Relaxed point defects in Sc6WO12 (R-3)

Each is one defect in a periodic cell, named by the atoms that it adds and removes. Nearby atoms may have rearranged, and its site needn't be the most stable one. Unless it was free, the lattice is the bulk crystal's, which may come from another functional.

Ru in place of one Sc atom (O144RuSc71W12, charge +2, atomic moments summing to 2.9 μB), relaxed in r2SCAN:
228
Lattice="-4.6208 13.339 -2.9095 -9.2415 -10.6712 -2.9095 0 5.3356 14.5474" pbc="T T T"
O -13.244 1.19 -4.762
O -12.94 3.954 -4.729
O -10.264 4.059 -3.946
O -9.882 6.815 -3.947
O -11.14 0.207 -3.435
Sc -10.564 -1.732 -3.149
Sc -10.087 2.008 -3.146
W -9.243 5.332 -2.913
Sc -8.419 -7.342 -2.659
Sc -7.937 -3.604 -2.681
Sc -6.779 2.922 -2.674
Sc -12.51 4.416 -2.688
Sc -8.401 8.658 -2.694
O -7.366 -5.538 -2.367
O -10.028 -3.599 -2.376
O -5.741 1.115 -2.381
O -5.407 4.401 -2.382
O -7.35 10.457 -2.389
O -10.379 -6.889 -2.347
O -11.98 2.487 -2.33
O -6.216 -2.457 -1.867
O -8.627 3.84 -1.875
O -8.283 6.602 -1.86
O -10.859 5.506 -1.839
O -5.614 6.723 -1.056
O -3.033 7.788 -1.063
O -5.233 9.487 -1.058
O -10.239 -1.274 -1.037
O -7.654 -0.224 -1.049
O -9.848 1.487 -1.049
O -8.457 8.918 -0.553
O -8.505 -7.078 -0.5
O -8.127 -3.789 -0.541
O -3.846 0.914 -0.545
O -6.522 2.854 -0.536
O -12.891 4.245 -0.508
O -3.51 4.193 -0.537
Sc -5.925 0.927 -0.251
Sc -5.47 4.662 -0.252
Sc -7.07 10.37 -0.25
Sc -7.111 -5.599 -0.239
Sc -10.087 -3.337 -0.243
Sc -11.678 2.326 -0.226
Sc -2.469 2.383 -0.238
W -9.229 -0.01 -0.004
W -4.617 7.993 -0.01
Sc -6.784 -2.399 0.236
Sc -3.315 -0.957 0.215
Sc -8.412 3.328 0.22
Sc -2.157 5.592 0.233
Sc -7.911 7.056 0.229
Sc -3.786 11.332 0.233
Sc -11.399 5.647 0.255
O -5.743 -4.207 0.523
O -5.402 -0.934 0.533
O -10.399 3.807 0.504
O -7.348 5.123 0.533
O -10.009 7.077 0.533
O -5.756 11.807 0.54
O -10.858 0.253 1.029
O -4.002 6.51 1.041
O -6.218 8.21 1.039
O -3.644 9.274 1.038
O -8.655 -1.5 1.061
O -1.614 0.188 1.052
O -8.266 1.265 1.055
O -9.892 -3.971 1.824
O -5.578 1.389 1.848
O -12.294 2.504 1.818
O -7.643 -5.542 1.869
O -3.002 2.412 1.87
O -5.213 4.14 1.865
O -7.647 10.446 1.852
O -6.513 -2.469 2.379
O -3.515 -1.166 2.366
O -8.48 3.594 2.362
O -1.886 5.524 2.385
O -11.097 5.55 2.397
O -8.117 6.861 2.369
O -3.854 11.58 2.366
Sc -5.901 -4.4 2.642
Sc -5.459 -0.667 2.673
Sc -10.559 3.619 2.664
Sc -1.361 3.616 2.708
Sc -7.089 5.054 2.668
Sc -10.064 7.356 2.681
Sc -5.926 11.534 2.674
W -4.617 2.652 2.898
W -9.248 10.647 2.9
W -9.18 -5.302 2.99
Sc -11.365 0.224 3.136
Sc -2.197 0.233 3.071
Sc -7.949 1.743 3.148
Sc -3.778 5.985 3.138
Sc -6.772 8.246 3.136
Sc -3.285 9.722 3.137
Sc -8.371 -1.953 3.166
Sc -12.978 6.06 3.18
O -10.35 -1.571 3.427
O -7.339 -0.179 3.447
O -10.039 1.742 3.432
O -5.742 6.441 3.443
O -2.733 7.792 3.446
O -5.386 9.712 3.436
O -0.838 1.725 3.547
O -11.931 7.85 3.476
O -3.983 1.138 3.944
O -3.556 3.921 3.931
O -12.948 3.985 3.886
O -8.634 9.166 3.942
O -8.224 11.934 3.932
O -8.278 -4.004 3.982
O -6.184 2.863 3.963
O -8.492 -6.691 4.065
O -5.286 14.869 4.585
O -5.598 -3.923 4.742
O -5.579 12.052 4.739
O -5.222 -1.145 4.802
O -10.264 4.064 4.776
O -7.652 5.086 4.774
O -9.841 6.827 4.776
O -0.868 3.841 4.938
O -8.475 -1.72 5.3
O -11.156 0.181 5.262
O -1.81 0.188 5.337
O -8.143 1.558 5.274
O -3.846 6.234 5.276
O -13.076 6.282 5.3
O -6.518 8.184 5.275
O -3.498 9.537 5.284
Ru -0.924 1.896 5.54
Sc -10.573 -1.75 5.589
Sc -7.105 -0.246 5.59
Sc -10.112 2.001 5.575
Sc -5.945 6.248 5.577
Sc -11.688 7.745 5.6
Sc -2.468 7.702 5.577
Sc -5.473 9.967 5.572
W -9.254 5.332 5.824
W -4.604 13.298 5.805
Sc -3.865 0.571 6.02
Sc -12.547 4.404 6.05
Sc -3.306 4.387 6.033
Sc -7.952 12.406 6.031
Sc -7.932 -3.574 6.106
Sc -6.803 2.962 6.054
Sc -8.401 8.655 6.054
O -2.707 2.39 6.212
O -10.022 -3.619 6.349
O -5.757 1.145 6.345
O -11.998 2.464 6.335
O -5.382 4.391 6.342
O -7.348 10.474 6.332
O -10.353 9.143 6.361
O -6.244 13.629 6.758
O -6.197 -2.466 6.881
O -8.65 3.844 6.872
O -1.596 5.52 6.852
O -10.841 5.562 6.871
O -8.259 6.6 6.865
O -4.016 11.895 6.853
O -10.22 -1.294 7.68
O -7.651 -0.214 7.683
O -9.885 1.471 7.67
O -5.598 6.72 7.663
O -12.263 7.819 7.701
O -3.027 7.786 7.666
O -5.227 9.493 7.674
O -3.867 0.931 8.135
O -8.13 -3.782 8.215
O -6.522 2.873 8.184
O -3.483 4.136 8.15
O -8.454 8.93 8.188
O -8.119 12.225 8.167
Sc -10.101 -3.347 8.491
Sc -5.958 0.944 8.493
Sc -2.444 2.342 8.506
Sc -11.712 2.399 8.483
Sc -5.449 4.661 8.485
Sc -10.532 8.948 8.495
Sc -7.084 10.412 8.464
W -9.255 -0.005 8.729
W -4.623 7.988 8.719
Sc -6.785 13.624 8.942
Sc -6.786 -2.385 8.988
Sc -8.404 3.337 8.968
Sc -11.4 5.611 8.972
Sc -2.154 5.569 8.958
Sc -7.927 7.061 8.964
Sc -3.784 11.314 8.987
O -5.74 11.807 9.237
O -5.391 15.07 9.249
O -5.403 -0.921 9.264
O -10.369 3.798 9.265
O -1.106 3.762 9.259
O -7.337 5.135 9.259
O -10.015 7.078 9.264
O -4.004 6.48 9.745
O -8.635 -1.475 9.794
O -10.846 0.198 9.779
O -8.271 1.283 9.765
O -6.207 8.197 9.775
O -3.634 9.256 9.774
O -5.616 1.388 10.585
O -3.027 2.437 10.581
O -5.229 4.144 10.576
O -7.67 10.467 10.57
O -6.523 -2.469 11.117
O -8.475 3.599 11.104
O -1.896 5.515 11.091
O -8.129 6.867 11.101
O -3.851 11.589 11.094
O -6.521 13.527 11.08
O -3.501 14.885 11.089
Sc -5.47 -0.661 11.408
Sc -1.314 3.589 11.392
Sc -7.084 5.058 11.384
Sc -5.938 11.601 11.387
Sc -5.468 15.328 11.39
W -4.631 2.661 11.631
W -4.62 18.668 11.63
Sc -3.779 5.985 11.862
Sc -3.313 9.721 11.877
O -2.739 7.79 12.167
O -4.016 1.163 12.671
O -3.636 3.928 12.675
O -0.974 4.055 13.5
O -0.624 6.818 13.505

Ru in place of one Sc atom (O72RuSc35W6, charge +3, atomic moments summing to 1.9 μB), loosely relaxed in HSE06:
114
Lattice="0 -10.6712 -2.9095 -9.2415 -5.3356 2.9095 -9.2415 0 -8.7285" pbc="T T T"
O -10.875 -10.498 -10.619
O -12.784 -11.824 -9.278
O -8.51 -7.071 -9.221
Sc -10.635 -7.095 -8.961
Sc -10.092 -3.355 -8.981
Sc -14.741 -11.342 -8.947
Sc -11.457 -10.41 -8.61
Sc -7.908 -8.909 -8.494
O -10.4 -12.206 -8.18
O -16.625 -10.872 -8.183
O -11.965 -2.871 -8.209
O -7.309 -10.805 -8.101
O -10.047 -8.974 -8.093
O -13.229 -9.534 -7.705
O -12.781 -6.758 -7.713
O -8.664 -1.482 -7.654
O -17.588 -14.735 -7.615
O -6.196 -7.855 -7.639
O -15.389 -7.786 -7.633
O -14.866 -14.59 -6.88
O -12.298 -13.572 -6.9
O -7.693 -5.546 -6.858
O -9.935 -4.053 -6.918
O -14.513 -11.828 -6.812
O -10.17 -7.004 -6.686
O -17.363 -9.085 -6.381
O -13.069 -4.445 -6.372
O -8.497 -12.383 -6.337
O -11.032 -10.369 -6.343
O -8.294 -9.063 -6.293
O -6.546 -2.428 -6.326
Sc -16.385 -10.9 -6.05
Ru -10.131 -8.752 -6.066
Sc -15.144 -4.397 -6.061
Sc -5.892 -4.354 -6.063
Sc -11.729 -2.944 -6.087
Sc -10.575 -12.46 -6.04
Sc -7.008 -11.05 -5.99
W -13.869 -13.362 -5.836
W -9.149 -5.249 -5.68
Sc -13.124 -10.063 -5.633
Sc -3.808 -10.022 -5.606
Sc -16.051 -7.691 -5.551
Sc -12.58 -6.301 -5.604
Sc -8.392 -1.846 -5.555
Sc -6.741 -7.679 -5.548
O -11.947 -8.274 -5.396
O -15.018 -9.524 -5.268
O -5.784 -9.529 -5.298
O -14.633 -6.255 -5.263
O -5.384 -6.226 -5.297
O -12.811 -12.054 -4.852
O -13.239 -14.837 -4.806
O -10.821 -5.238 -4.799
O -8.474 -6.681 -4.673
O -8.311 -3.952 -4.747
O -9.893 -9.133 -4.258
O -10.181 -11.935 -3.98
O -7.668 -10.841 -3.97
O -5.603 -3.907 -3.967
O -5.195 -1.155 -3.945
O -13.095 -9.735 -3.513
O -3.865 -9.746 -3.477
O -12.732 -6.529 -3.472
O -3.46 -6.436 -3.502
O -6.446 -7.757 -3.42
Sc -10.134 -14.079 -3.163
Sc -11.682 -8.317 -3.159
Sc -2.483 -8.279 -3.172
Sc -5.92 -9.695 -3.148
Sc -14.68 -5.992 -3.125
Sc -5.41 -5.947 -3.139
W -9.189 -10.759 -2.872
W -4.58 -2.674 -2.924
Sc -6.716 -13.095 -2.664
Sc -12.542 -11.6 -2.725
Sc -3.354 -11.617 -2.685
Sc -11.391 -5.134 -2.686
Sc -2.124 -5.085 -2.694
Sc -8.314 -7.244 -2.631
Sc -7.91 -3.545 -2.6
O -11.978 -13.545 -2.409
O -5.433 -11.566 -2.357
O -10.32 -6.929 -2.391
O -1.13 -6.904 -2.367
O -10.037 -3.614 -2.387
O -7.282 -5.459 -2.322
O -10.849 -10.34 -2.013
O -8.344 -9.323 -1.974
O -4.013 -4.167 -1.89
O -6.234 -2.383 -1.896
O -8.632 -12.098 -1.808
O -3.655 -1.411 -1.848
O -9.862 -14.531 -1.052
O -12.274 -8.188 -1.073
O -0.927 -1.282 -1.071
O -5.649 -9.258 -1.021
O -3.017 -8.279 -1.047
O -5.192 -6.524 -1.027
O -11.158 -5.18 -0.562
O -1.888 -5.166 -0.565
O -6.545 -13.152 -0.532
O -8.419 -7.056 -0.516
O -8.13 -3.747 -0.507
Sc -10.512 -7.089 -0.258
Sc -7.068 -5.571 -0.213
W -4.634 -8.009 0.004
Sc -7.92 -8.934 0.234
Sc -3.752 -4.693 0.224
Sc -8.408 -12.704 0.315
O -10.005 -8.946 0.511
O -5.712 -4.2 0.532
O -7.629 -5.52 1.907
W -9.255 -5.343 2.891

Ru in place of one Sc atom (O72RuSc35W6, charge +2, atomic moments summing to 2.9 μB), loosely relaxed in HSE06:
114
Lattice="0 -10.6712 -2.9095 -9.2415 -5.3356 2.9095 -9.2415 0 -8.7285" pbc="T T T"
O -10.867 -10.5 -10.593
O -12.781 -11.833 -9.264
O -8.513 -7.069 -9.223
Sc -14.741 -11.348 -8.952
Sc -10.085 -3.332 -8.977
Sc -10.625 -7.052 -8.932
Sc -11.447 -10.454 -8.566
Sc -7.921 -8.907 -8.481
O -10.372 -12.228 -8.196
O -16.62 -10.868 -8.186
O -11.964 -2.864 -8.204
O -7.32 -10.816 -8.139
O -10.1 -8.943 -8.074
O -13.22 -9.524 -7.7
O -12.777 -6.752 -7.715
O -8.642 -1.479 -7.663
O -17.6 -14.723 -7.61
O -6.22 -7.866 -7.65
O -15.394 -7.784 -7.649
O -14.86 -14.597 -6.887
O -12.298 -13.531 -6.887
O -7.652 -5.526 -6.861
O -9.907 -3.999 -6.918
O -14.509 -11.828 -6.816
O -10.099 -6.857 -6.678
O -17.359 -9.084 -6.38
O -13.065 -4.441 -6.375
O -8.473 -12.398 -6.346
O -11.056 -10.477 -6.31
O -8.29 -9.077 -6.323
O -6.518 -2.433 -6.344
Sc -10.536 -12.471 -6.053
Sc -16.38 -10.901 -6.051
Ru -10.171 -8.775 -6.098
Sc -15.138 -4.396 -6.064
Sc -5.908 -4.366 -6.066
Sc -11.707 -2.964 -6.078
Sc -7.048 -10.992 -6.028
W -13.873 -13.362 -5.827
W -9.178 -5.299 -5.735
Sc -13.111 -10.091 -5.627
Sc -3.804 -10.008 -5.598
Sc -16.026 -7.697 -5.567
Sc -6.772 -7.68 -5.555
Sc -12.541 -6.287 -5.611
Sc -8.373 -1.906 -5.567
O -11.931 -8.285 -5.426
O -15.003 -9.526 -5.285
O -5.782 -9.521 -5.305
O -14.613 -6.255 -5.28
O -5.395 -6.235 -5.289
O -13.246 -14.86 -4.82
O -12.884 -12.081 -4.79
O -10.833 -5.155 -4.788
O -8.293 -3.983 -4.765
O -8.476 -6.666 -4.655
O -9.915 -9.147 -4.17
O -10.199 -11.956 -3.973
O -7.672 -10.825 -3.987
O -5.599 -3.917 -3.964
O -5.224 -1.165 -3.952
O -13.087 -9.738 -3.513
O -3.86 -9.743 -3.467
O -12.716 -6.534 -3.49
O -3.472 -6.436 -3.485
O -6.463 -7.775 -3.42
Sc -10.119 -14.055 -3.16
Sc -5.923 -9.704 -3.154
Sc -2.483 -8.267 -3.165
Sc -11.669 -8.328 -3.141
Sc -14.669 -5.989 -3.139
Sc -5.426 -5.965 -3.142
W -9.218 -10.709 -2.916
W -0.011 -10.67 -2.911
W -4.602 -2.663 -2.918
Sc -6.745 -13.084 -2.662
Sc -12.556 -11.601 -2.702
Sc -3.348 -11.615 -2.676
Sc -11.382 -5.132 -2.683
Sc -2.133 -5.069 -2.69
Sc -8.334 -7.262 -2.637
Sc -7.904 -3.575 -2.633
O -11.977 -13.541 -2.397
O -5.431 -11.572 -2.358
O -10.33 -6.916 -2.375
O -1.136 -6.884 -2.362
O -10.018 -3.63 -2.382
O -7.286 -5.481 -2.322
O -10.859 -10.361 -1.977
O -8.336 -9.336 -1.941
O -4.003 -4.155 -1.884
O -6.224 -2.416 -1.875
O -3.659 -1.397 -1.852
O -8.638 -12.079 -1.843
O -12.278 -8.183 -1.062
O -3.02 -8.247 -1.053
O -0.944 -1.268 -1.059
O -9.863 -14.519 -1.04
O -5.626 -9.264 -1.028
O -5.198 -6.518 -1.026
O -11.161 -5.162 -0.551
O -1.886 -5.139 -0.553
O -6.555 -13.151 -0.53
O -8.431 -7.054 -0.511
O -8.128 -3.758 -0.51
Sc -10.527 -7.073 -0.247
Sc -7.072 -5.575 -0.214
W -4.62 -8.011 -0.006
Sc -7.925 -8.929 0.231
Sc -3.76 -4.678 0.22
Sc -8.423 -12.683 0.292
O -10.01 -8.931 0.518
O -5.719 -4.196 0.536
O -7.632 -5.511 1.909

Ru in place of one Sc atom (O72RuSc35W6, charge +1, atomic moments summing to 1.9 μB), relaxed in HSE06:
114
Lattice="0 -10.6712 -2.9095 -9.2415 -5.3356 2.9095 -9.2415 0 -8.7285" pbc="T T T"
O -10.859 -10.501 -10.584
O -12.774 -11.828 -9.258
O -8.506 -7.064 -9.234
Sc -14.734 -11.349 -8.955
Sc -10.082 -3.324 -8.971
Sc -10.611 -7.048 -8.928
Sc -11.436 -10.454 -8.529
Sc -7.946 -8.911 -8.472
O -10.358 -12.231 -8.2
O -16.613 -10.867 -8.188
O -7.323 -10.825 -8.162
O -11.962 -2.859 -8.198
O -10.093 -8.932 -8.102
O -13.236 -9.514 -7.699
O -6.229 -7.869 -7.661
O -15.412 -7.783 -7.662
O -12.801 -6.745 -7.716
O -8.628 -1.477 -7.672
O -17.594 -14.717 -7.618
O -14.838 -14.606 -6.894
O -12.291 -13.511 -6.877
O -7.645 -5.53 -6.866
O -9.89 -3.944 -6.906
O -14.51 -11.838 -6.825
O -10.141 -6.753 -6.723
O -17.359 -9.092 -6.375
O -13.056 -4.438 -6.377
O -6.505 -2.438 -6.352
O -8.464 -12.398 -6.349
O -11.12 -10.51 -6.328
O -8.248 -9.102 -6.323
Sc -10.529 -12.452 -6.055
Sc -16.37 -10.908 -6.054
Ru -10.162 -8.792 -6.112
Sc -15.129 -4.4 -6.07
Sc -5.927 -4.375 -6.06
Sc -11.695 -2.964 -6.065
Sc -7.069 -10.959 -6.043
W -13.873 -13.358 -5.825
W -9.206 -5.321 -5.774
Sc -13.087 -10.073 -5.61
Sc -3.791 -10.004 -5.594
Sc -16.013 -7.706 -5.573
Sc -6.783 -7.695 -5.563
Sc -12.511 -6.293 -5.61
Sc -8.371 -1.943 -5.572
O -11.94 -8.283 -5.403
O -15.002 -9.53 -5.282
O -5.766 -9.525 -5.303
O -14.605 -6.261 -5.289
O -5.403 -6.246 -5.285
O -13.245 -14.862 -4.816
O -12.919 -12.085 -4.763
O -10.834 -5.119 -4.774
O -8.278 -3.995 -4.781
O -8.498 -6.671 -4.668
O -9.874 -9.177 -4.088
O -10.207 -11.963 -3.962
O -7.658 -10.84 -3.976
O -5.592 -3.931 -3.96
O -5.236 -1.175 -3.954
O -13.092 -9.739 -3.491
O -3.856 -9.743 -3.46
O -12.711 -6.525 -3.49
O -3.485 -6.44 -3.474
O -6.48 -7.791 -3.428
Sc -10.106 -14.026 -3.157
Sc -5.925 -9.719 -3.154
Sc -11.663 -8.328 -3.155
Sc -2.479 -8.264 -3.159
Sc -14.668 -5.99 -3.148
Sc -5.443 -5.981 -3.144
W -9.234 -10.667 -2.934
W -0.007 -10.664 -2.903
W -4.608 -2.662 -2.917
Sc -6.771 -13.074 -2.665
Sc -12.558 -11.6 -2.69
Sc -3.339 -11.612 -2.67
Sc -11.381 -5.12 -2.68
Sc -2.14 -5.064 -2.686
Sc -7.913 -3.588 -2.659
Sc -8.351 -7.289 -2.645
O -11.978 -13.538 -2.386
O -5.423 -11.584 -2.359
O -10.336 -6.909 -2.371
O -1.137 -6.877 -2.362
O -10.015 -3.623 -2.38
O -7.303 -5.498 -2.334
O -8.636 -12.09 -1.862
O -10.858 -10.383 -1.939
O -8.312 -9.356 -1.898
O -3.991 -4.148 -1.878
O -6.218 -2.443 -1.87
O -3.661 -1.389 -1.854
O -12.277 -8.18 -1.062
O -3.026 -8.232 -1.059
O -0.95 -1.265 -1.054
O -9.866 -14.517 -1.038
O -5.614 -9.272 -1.037
O -5.214 -6.522 -1.036
O -6.549 -13.152 -0.532
O -8.44 -7.055 -0.516
O -11.152 -5.152 -0.547
O -1.882 -5.132 -0.544
O -8.129 -3.772 -0.521
Sc -10.534 -7.069 -0.243
Sc -7.074 -5.579 -0.221
W -4.618 -8.011 -0.007
Sc -7.927 -8.929 0.231
Sc -3.759 -4.669 0.221
Sc -8.423 -12.672 0.264
O -10.014 -8.927 0.525
O -5.72 -4.198 0.534
O -7.636 -5.503 1.901

Ru in place of one Sc atom (O72RuSc35W6, atomic moments summing to 1 μB), relaxed in HSE06:
114
Lattice="0 -10.6712 -2.9095 -9.2415 -5.3356 2.9095 -9.2415 0 -8.7285" pbc="T T T"
O -10.844 -10.496 -10.593
O -12.754 -11.815 -9.264
O -8.483 -7.059 -9.252
Sc -14.714 -11.339 -8.961
Sc -10.083 -3.338 -8.973
Sc -10.582 -7.076 -8.923
Sc -11.407 -10.429 -8.498
Sc -7.942 -8.918 -8.488
O -10.347 -12.234 -8.202
O -16.595 -10.857 -8.194
O -7.329 -10.844 -8.193
O -10.046 -8.949 -8.183
O -11.96 -2.863 -8.201
O -17.562 -14.713 -7.666
O -13.246 -9.513 -7.704
O -15.422 -7.796 -7.668
O -6.208 -7.835 -7.672
O -12.822 -6.744 -7.711
O -8.615 -1.475 -7.678
O -14.835 -14.609 -6.888
O -12.275 -13.523 -6.876
O -14.499 -11.852 -6.851
O -7.63 -5.533 -6.865
O -9.878 -3.919 -6.893
O -10.121 -6.713 -6.774
O -17.359 -9.102 -6.37
O -8.167 -9.104 -6.387
O -13.06 -4.43 -6.376
O -6.496 -2.451 -6.358
O -8.452 -12.398 -6.35
O -11.138 -10.524 -6.344
Sc -10.528 -12.44 -6.061
Sc -16.349 -10.917 -6.056
Sc -7.106 -10.904 -6.065
Ru -10.143 -8.789 -6.101
Sc -15.139 -4.393 -6.071
Sc -5.93 -4.39 -6.058
Sc -11.696 -2.953 -6.066
W -13.866 -13.346 -5.822
W -9.217 -5.339 -5.794
Sc -13.051 -10.028 -5.601
Sc -3.785 -10.008 -5.596
Sc -16.007 -7.719 -5.577
Sc -6.792 -7.705 -5.575
Sc -12.529 -6.303 -5.606
Sc -8.369 -1.969 -5.576
O -12.011 -8.26 -5.351
O -14.993 -9.54 -5.284
O -5.753 -9.527 -5.298
O -14.619 -6.258 -5.291
O -5.399 -6.257 -5.278
O -13.241 -14.853 -4.807
O -12.907 -12.082 -4.763
O -10.828 -5.141 -4.775
O -8.265 -4.006 -4.786
O -8.506 -6.691 -4.677
O -10.206 -11.971 -3.959
O -7.645 -10.856 -3.961
O -9.9 -9.214 -4.049
O -5.589 -3.94 -3.96
O -5.25 -1.179 -3.948
O -13.089 -9.75 -3.461
O -3.847 -9.749 -3.46
O -12.725 -6.492 -3.475
O -3.489 -6.461 -3.459
O -6.487 -7.799 -3.427
Sc -10.096 -14.018 -3.158
Sc -5.926 -9.728 -3.161
Sc -11.695 -8.294 -3.18
Sc -2.468 -8.278 -3.159
Sc -14.683 -5.988 -3.151
Sc -5.444 -5.992 -3.144
W -0.002 -10.669 -2.909
W -9.255 -10.647 -2.935
W -4.614 -2.66 -2.919
Sc -6.786 -13.052 -2.671
Sc -12.56 -11.609 -2.68
Sc -3.326 -11.612 -2.67
Sc -11.381 -5.103 -2.681
Sc -2.138 -5.085 -2.67
Sc -7.91 -3.592 -2.674
Sc -8.353 -7.288 -2.647
O -11.975 -13.544 -2.385
O -5.407 -11.587 -2.363
O -10.339 -6.907 -2.381
O -1.128 -6.896 -2.36
O -10.007 -3.621 -2.383
O -7.306 -5.504 -2.341
O -8.627 -12.108 -1.867
O -10.848 -10.437 -1.892
O -8.311 -9.358 -1.888
O -3.974 -4.156 -1.885
O -6.198 -2.485 -1.851
O -3.653 -1.391 -1.857
O -9.874 -14.537 -1.058
O -12.279 -8.174 -1.07
O -3.034 -8.226 -1.063
O -0.945 -1.282 -1.059
O -5.611 -9.269 -1.05
O -5.22 -6.515 -1.032
O -11.146 -5.155 -0.551
O -6.531 -13.141 -0.535
O -8.445 -7.056 -0.521
O -1.879 -5.145 -0.535
O -8.127 -3.775 -0.529
Sc -10.541 -7.076 -0.25
Sc -7.077 -5.573 -0.224
W -4.616 -8.012 -0.009
Sc -8.406 -12.655 0.244
Sc -7.927 -8.927 0.232
Sc -3.764 -4.671 0.22
O -10.015 -8.938 0.524
O -5.723 -4.196 0.534
O -7.634 -5.513 1.88

Ru in place of one Sc atom (O72RuSc35W6, charge -1), loosely relaxed in HSE06:
114
Lattice="0 -10.6712 -2.9095 -9.2415 -5.3356 2.9095 -9.2415 0 -8.7285" pbc="T T T"
W -9.246 -10.666 -11.631
O -10.841 -10.499 -10.592
O -12.751 -11.81 -9.258
O -8.477 -7.06 -9.265
Sc -14.707 -11.33 -8.953
Sc -10.079 -3.336 -8.95
Sc -10.578 -7.081 -8.937
Sc -11.41 -10.43 -8.454
Sc -7.973 -8.922 -8.477
O -10.342 -12.224 -8.193
O -16.588 -10.851 -8.189
O -7.347 -10.85 -8.206
O -10.057 -8.948 -8.237
O -11.959 -2.859 -8.194
O -17.561 -14.706 -7.679
O -13.27 -9.5 -7.702
O -15.435 -7.789 -7.67
O -6.213 -7.837 -7.684
O -12.835 -6.738 -7.708
O -8.597 -1.463 -7.688
O -14.821 -14.613 -6.892
O -12.267 -13.536 -6.862
O -14.491 -11.858 -6.851
O -10.075 -6.559 -6.907
O -7.598 -5.537 -6.851
O -9.845 -3.823 -6.842
O -17.361 -9.109 -6.362
O -8.142 -9.097 -6.395
O -13.061 -4.42 -6.372
O -6.484 -2.445 -6.364
O -8.443 -12.409 -6.347
O -11.235 -10.611 -6.349
Sc -10.51 -12.441 -6.052
Sc -7.143 -10.871 -6.07
Ru -10.189 -8.843 -6.101
Sc -15.145 -4.383 -6.072
Sc -11.687 -2.943 -6.057
Sc -16.346 -10.928 -6.041
Sc -5.955 -4.392 -6.039
W -13.865 -13.345 -5.816
W -9.231 -5.359 -5.805
Sc -13.059 -10.024 -5.588
Sc -3.787 -10.01 -5.592
Sc -16.002 -7.726 -5.576
Sc -6.798 -7.701 -5.585
Sc -12.558 -6.302 -5.6
Sc -8.382 -2.009 -5.589
O -15.003 -9.539 -5.278
O -5.751 -9.527 -5.293
O -12.075 -8.249 -5.334
O -5.395 -6.262 -5.266
O -14.631 -6.249 -5.297
O -13.25 -14.861 -4.801
O -10.826 -5.168 -4.774
O -8.218 -3.995 -4.801
O -12.944 -12.105 -4.729
O -8.499 -6.681 -4.668
O -9.915 -9.275 -4.067
O -10.214 -11.996 -3.942
O -7.632 -10.879 -3.941
O -5.574 -3.945 -3.949
O -5.262 -1.188 -3.943
O -3.848 -9.75 -3.453
O -12.741 -6.482 -3.465
O -13.094 -9.756 -3.441
O -6.49 -7.804 -3.423
O -3.491 -6.466 -3.448
Sc -10.087 -14.01 -3.152
Sc -5.932 -9.735 -3.163
Sc -11.719 -8.285 -3.19
Sc -2.468 -8.28 -3.161
Sc -14.701 -5.978 -3.146
Sc -5.444 -5.996 -3.142
W -9.27 -10.627 -2.936
W -4.62 -2.654 -2.913
Sc -6.806 -13.03 -2.67
Sc -12.56 -11.61 -2.67
Sc -3.322 -11.608 -2.66
Sc -11.386 -5.1 -2.675
Sc -2.143 -5.079 -2.662
Sc -7.904 -3.601 -2.693
Sc -8.349 -7.282 -2.64
O -11.982 -13.551 -2.379
O -5.399 -11.586 -2.353
O -10.343 -6.919 -2.389
O -1.13 -6.895 -2.36
O -9.994 -3.642 -2.384
O -7.301 -5.508 -2.335
O -8.625 -12.135 -1.865
O -10.847 -10.451 -1.867
O -8.314 -9.354 -1.877
O -3.962 -4.148 -1.878
O -3.656 -1.388 -1.851
O -6.184 -2.507 -1.836
O -9.89 -14.547 -1.061
O -5.618 -9.263 -1.051
O -12.28 -8.165 -1.066
O -3.06 -8.207 -1.076
O -0.942 -1.289 -1.056
O -5.232 -6.508 -1.028
O -11.149 -5.159 -0.552
O -6.523 -13.13 -0.529
O -8.45 -7.049 -0.517
O -1.88 -5.135 -0.533
O -8.123 -3.778 -0.529
Sc -10.545 -7.079 -0.246
Sc -7.075 -5.564 -0.216
W -4.621 -8.007 -0.01
Sc -8.403 -12.646 0.231
Sc -7.928 -8.925 0.238
Sc -3.766 -4.662 0.224
O -10.012 -8.937 0.53
O -5.721 -4.188 0.54
O -7.641 -5.494 1.87
